Relaxed crystal structures

HgBr2 (R-3m), relaxed in r2SCAN+D4:
{"group": "R-3m", "cell": {"a": 6.27, "c": 8.552}, "sites": [["Hg", "3a", 0, 0, 0], ["Br", "6c", 0, 0, 0.2842]]}

HgBr2 (R-3m), relaxed in r2SCAN:
{"group": "R-3m", "cell": {"a": 6.363, "c": 8.683}, "sites": [["Hg", "3a", 0, 0, 0], ["Br", "6c", 0, 0, 0.2798]]}

PtSe2 (R-3m), relaxed in r2SCAN+D4:
{"group": "R-3m", "cell": {"a": 3.696, "c": 17.363}, "sites": [["Pt", "3a", 0, 0, 0], ["Se", "6c", 0, 0, 0.2573]]}

ZrSe2 (R-3m), relaxed in r2SCAN+D4:
{"group": "R-3m", "cell": {"a": 3.799, "c": 19.292}, "sites": [["Zr", "3a", 0, 0, 0], ["Se", "6c", 0, 0, 0.2523]]}

HgCl2 (R-3m), relaxed in r2SCAN+D4:
{"group": "R-3m", "cell": {"a": 3.919, "c": 17.536}, "sites": [["Hg", "3a", 0, 0, 0], ["Cl", "6c", 0, 0, 0.2504]]}

HfSe2 (R-3m), relaxed in r2SCAN+D4:
{"group": "R-3m", "cell": {"a": 3.761, "c": 20.743}, "sites": [["Hf", "3a", 0, 0, 0], ["Se", "6c", 0, 0, 0.4083]]}

TiSe2 (R-3m), relaxed in r2SCAN+D4:
{"group": "R-3m", "cell": {"a": 3.547, "c": 19.011}, "sites": [["Ti", "3a", 0, 0, 0], ["Se", "6c", 0, 0, 0.2534]]}

PtSe2 (R-3m), relaxed in r2SCAN+D4:
{"group": "R-3m", "cell": {"a": 3.691, "c": 19.295}, "sites": [["Pt", "3a", 0, 0, 0], ["Se", "6c", 0, 0, 0.4019]]}

PoS2 (R-3m), relaxed in r2SCAN+D4:
{"group": "R-3m", "cell": {"a": 3.921, "c": 18.121}, "sites": [["Po", "3a", 0, 0, 0], ["S", "6c", 0, 0, 0.2472]]}

HfSe2 (R-3m), relaxed in optB86b-vdW:
{"group": "R-3m", "cell": {"a": 3.738, "c": 19.065}, "sites": [["Hf", "3a", 0, 0, 0], ["Se", "6c", 0, 0, 0.2504]]}
